Relaxed crystal structures

BaTi5GaN2 (I4mm), relaxed in r2SCAN:
{"group": "I4mm", "cell": {"a": 3.051, "c": 30.101}, "sites": [["Ba", "2a", 0, 0, 0], ["Ti", "2a", 0, 0, 0.1433], ["Ti", "2a", 0, 0, 0.2657], ["Ti", "2a", 0, 0, 0.4005], ["Ti", "2a", 0, 0, 0.705], ["Ti", "2a", 0, 0, 0.8355], ["Ga", "2a", 0, 0, 0.5876], ["N", "2a", 0, 0, 0.3341], ["N", "2a", 0, 0, 0.905]]}

BaTi5GaN2 (P4/mmm), relaxed in r2SCAN:
{"group": "P4/mmm", "cell": {"a": 4.043, "c": 10.107}, "sites": [["Ba", "1d", 0.5, 0.5, 0.5], ["Ga", "1a", 0, 0, 0], ["Ti", "1c", 0.5, 0.5, 0], ["Ti", "4i", 0, 0.5, 0.192], ["N", "2h", 0.5, 0.5, 0.2204]]}

BaTi5GaN2 (Cmcm), relaxed in r2SCAN:
{"group": "Cmcm", "cell": {"a": 4.124, "b": 160.041, "c": 4.123}, "sites": [["N", "4c", 0, 0.0069, 0.25], ["N", "4c", 0, 0.5208, 0.25], ["N", "4c", 0, 0.4654, 0.25], ["N", "4c", 0, 0.9516, 0.25], ["N", "4c", 0, 0.0623, 0.25], ["N", "4c", 0, 0.5761, 0.25], ["N", "4c", 0, 0.4101, 0.25], ["N", "4c", 0, 0.8964, 0.25], ["Ti", "4c", 0, 0.9941, 0.25], ["Ti", "4c", 0, 0.508, 0.25], ["Ti", "4c", 0, 0.0197, 0.25], ["Ti", "4c", 0, 0.4782, 0.25], ["Ti", "4c", 0, 0.5336, 0.25], ["Ti", "4c", 0, 0.9644, 0.25], ["Ti", "4c", 0, 0.4526, 0.25], ["Ti", "4c", 0, 0.0495, 0.25], ["Ti", "4c", 0, 0.9388, 0.25], ["Ti", "4c", 0, 0.5633, 0.25], ["Ti", "4c", 0, 0.0751, 0.25], ["Ti", "4c", 0, 0.4229, 0.25], ["Ti", "4c", 0, 0.589, 0.25], ["Ti", "4c", 0, 0.909, 0.25], ["Ti", "4c", 0, 0.397, 0.25], ["Ti", "4c", 0, 0.1042, 0.25], ["Ti", "4c", 0, 0.8836, 0.25], ["Ti", "4c", 0, 0.6172, 0.25], ["Ti", "4c", 0, 0.8595, 0.25], ["Ti", "4c", 0, 0.6401, 0.25], ["Ga", "4c", 0, 0.1286, 0.25], ["Ga", "4c", 0, 0.3714, 0.25], ["Ga", "4c", 0, 0.1521, 0.25], ["Ga", "4c", 0, 0.348, 0.25], ["Ba", "4c", 0, 0.8311, 0.25], ["Ba", "4c", 0, 0.6929, 0.25], ["Ba", "4c", 0, 0.7842, 0.25], ["Ba", "4c", 0, 0.7386, 0.25]]}

BaTi5GaN2 (P-1), relaxed in r2SCAN:
{"group": "P-1", "cell": {"a": 4.957, "b": 6.12, "c": 43.16, "alpha": 90.53, "beta": 93.2, "gamma": 90.02}, "sites": [["Ba", "2i", 0.2201, 0.0252, 0.3671], ["Ba", "2i", 0.2341, 0.4903, 0.4582], ["Ba", "2i", 0.2517, 0.4756, 0.6336], ["Ba", "2i", 0.2677, 0.01, 0.5422], ["Ti", "2i", 0.0628, 0.9823, 0.74], ["Ti", "2i", 0.0888, 0.4826, 0.739], ["Ti", "2i", 0.1319, 0.4903, 0.8525], ["Ti", "2i", 0.1325, 0.9904, 0.8525], ["Ti", "2i", 0.1883, 0.9979, 0.9672], ["Ti", "2i", 0.1886, 0.4979, 0.9673], ["Ti", "2i", 0.1932, 0.2368, 0.7953], ["Ti", "2i", 0.1935, 0.7362, 0.7953], ["Ti", "2i", 0.2401, 0.0053, 0.0794], ["Ti", "2i", 0.2397, 0.5053, 0.0794], ["Ti", "2i", 0.2523, 0.2441, 0.9095], ["Ti", "2i", 0.2523, 0.7439, 0.9095], ["Ti", "2i", 0.2995, 0.0127, 0.1937], ["Ti", "2i", 0.3004, 0.5127, 0.1935], ["Ti", "2i", 0.3085, 0.2514, 0.0234], ["Ti", "2i", 0.3085, 0.7518, 0.0234], ["Ti", "2i", 0.3622, 0.259, 0.1364], ["Ti", "2i", 0.3623, 0.7589, 0.1364], ["Ti", "2i", 0.4164, 0.7684, 0.2496], ["Ti", "2i", 0.4174, 0.2639, 0.2497], ["Ga", "2i", 0.2032, 0.7278, 0.3057], ["Ga", "2i", 0.2057, 0.3176, 0.3057], ["Ga", "2i", 0.3012, 0.7736, 0.6942], ["Ga", "2i", 0.3039, 0.1824, 0.6943], ["N", "2i", 0.023, 0.2538, 0.0567], ["N", "2i", 0.023, 0.7537, 0.0567], ["N", "2i", 0.0828, 0.2611, 0.1704], ["N", "2i", 0.083, 0.7613, 0.1704], ["N", "2i", 0.3863, 0.9851, 0.7722], ["N", "2i", 0.3956, 0.4851, 0.7718], ["N", "2i", 0.4459, 0.4926, 0.8865], ["N", "2i", 0.446, 0.9925, 0.8865]]}

BaTi5GaN2 (P-1), relaxed in r2SCAN:
{"group": "P-1", "cell": {"a": 6.089, "b": 5.472, "c": 41.045, "alpha": 93.74, "beta": 86.17, "gamma": 105.78}, "sites": [["N", "2i", 0.0887, 0.9072, 0.0294], ["N", "2i", 0.5887, 0.9071, 0.0294], ["N", "2i", 0.0527, 0.9457, 0.1302], ["N", "2i", 0.5529, 0.9461, 0.1302], ["N", "2i", 0.3338, 0.1746, 0.1874], ["N", "2i", 0.8335, 0.1741, 0.1875], ["N", "2i", 0.1136, 0.403, 0.2442], ["N", "2i", 0.6157, 0.4038, 0.2442], ["Ti", "2i", 0.2719, 0.6474, 0.0348], ["Ti", "2i", 0.772, 0.6473, 0.0347], ["Ti", "2i", 0.4079, 0.1697, 0.0205], ["Ti", "2i", 0.9078, 0.1696, 0.0205], ["Ti", "2i", 0.0901, 1.0021, 0.0796], ["Ti", "2i", 0.59, 1.0019, 0.0795], ["Ti", "2i", 0.24, 0.6816, 0.1242], ["Ti", "2i", 0.7399, 0.6815, 0.1243], ["Ti", "2i", 0.3653, 0.2127, 0.1384], ["Ti", "2i", 0.8653, 0.2128, 0.1384], ["Ti", "2i", 0.0184, 0.8998, 0.1806], ["Ti", "2i", 0.5182, 0.8994, 0.1807], ["Ti", "2i", 0.1489, 0.4483, 0.1944], ["Ti", "2i", 0.6483, 0.4486, 0.1943], ["Ti", "2i", 0.3011, 0.1335, 0.2369], ["Ti", "2i", 0.8015, 0.1367, 0.2368], ["Ti", "2i", 0.9283, 0.6716, 0.252], ["Ti", "2i", 0.4274, 0.6682, 0.2493], ["Ti", "2i", 0.0835, 0.326, 0.293], ["Ti", "2i", 0.5693, 0.3528, 0.2934], ["Ga", "2i", 0.4466, 0.4259, 0.0795], ["Ga", "2i", 0.946, 0.4258, 0.0795], ["Ga", "2i", 0.2366, 0.9098, 0.2977], ["Ga", "2i", 0.7058, 0.9211, 0.2978], ["Ba", "2i", 0.8939, 0.687, 0.3595], ["Ba", "2i", 0.4594, 0.069, 0.3741], ["Ba", "2i", 0.1143, 0.4182, 0.4432], ["Ba", "2i", 0.6796, 0.8407, 0.4693]]}

BaTi5GaN2 (Cmcm), relaxed in r2SCAN:
{"group": "Cmcm", "cell": {"a": 4.123, "b": 162.051, "c": 4.081}, "sites": [["N", "4c", 0, 0.0068, 0.25], ["N", "4c", 0, 0.5206, 0.25], ["N", "4c", 0, 0.5458, 0.25], ["N", "4c", 0, 0.4402, 0.25], ["N", "4c", 0, 0.415, 0.25], ["N", "4c", 0, 0.5988, 0.25], ["N", "4c", 0, 0.624, 0.25], ["N", "4c", 0, 0.3621, 0.25], ["Ti", "4c", 0, 0.9941, 0.25], ["Ti", "4c", 0, 0.5078, 0.25], ["Ti", "4c", 0, 0.0195, 0.25], ["Ti", "4c", 0, 0.4793, 0.25], ["Ti", "4c", 0, 0.5333, 0.25], ["Ti", "4c", 0, 0.453, 0.25], ["Ti", "4c", 0, 0.0462, 0.25], ["Ti", "4c", 0, 0.5587, 0.25], ["Ti", "4c", 0, 0.9404, 0.25], ["Ti", "4c", 0, 0.4276, 0.25], ["Ti", "4c", 0, 0.5861, 0.25], ["Ti", "4c", 0, 0.9149, 0.25], ["Ti", "4c", 0, 0.4023, 0.25], ["Ti", "4c", 0, 0.0988, 0.25], ["Ti", "4c", 0, 0.6114, 0.25], ["Ti", "4c", 0, 0.3748, 0.25], ["Ti", "4c", 0, 0.1241, 0.25], ["Ti", "4c", 0, 0.6369, 0.25], ["Ti", "4c", 0, 0.8621, 0.25], ["Ti", "4c", 0, 0.3495, 0.25], ["Ga", "4c", 0, 0.9668, 0.25], ["Ga", "4c", 0, 0.0724, 0.25], ["Ga", "4c", 0, 0.8886, 0.25], ["Ga", "4c", 0, 0.15, 0.25], ["Ba", "4c", 0, 0.8314, 0.25], ["Ba", "4c", 0, 0.6922, 0.25], ["Ba", "4c", 0, 0.7847, 0.25], ["Ba", "4c", 0, 0.7384, 0.25]]}

BaTi5GaN2 (Pbcm), relaxed in r2SCAN:
{"group": "Pbcm", "cell": {"a": 32.514, "b": 6.999, "c": 6.091}, "sites": [["Ba", "4d", 0.0491, -0.0035, 0.25], ["Ba", "4d", 0.1558, 0.5196, 0.25], ["Ti", "4c", 0.2358, 0.25, 0], ["Ti", "4c", 0.3604, 0.25, 0], ["Ti", "4c", 0.4474, 0.25, 0], ["Ti", "4c", 0.5392, 0.25, 0], ["Ti", "4c", 0.6626, 0.25, 0], ["Ti", "4c", 0.7496, 0.25, 0], ["Ti", "4d", 0.2963, 0.0468, 0.25], ["Ti", "4d", 0.2967, 0.4523, 0.25], ["Ti", "4d", 0.401, 0.9535, 0.25], ["Ti", "4d", 0.4012, 0.5465, 0.25], ["Ga", "4d", 0.2035, 0.9847, 0.25], ["Ga", "4d", 0.5, -0.0001, 0.25], ["N", "4c", 0.2976, 0.25, 0], ["N", "4c", 0.6006, 0.25, 0], ["N", "4d", 0.2922, 0.7478, 0.25], ["N", "4d", 0.4049, 0.2501, 0.25]]}
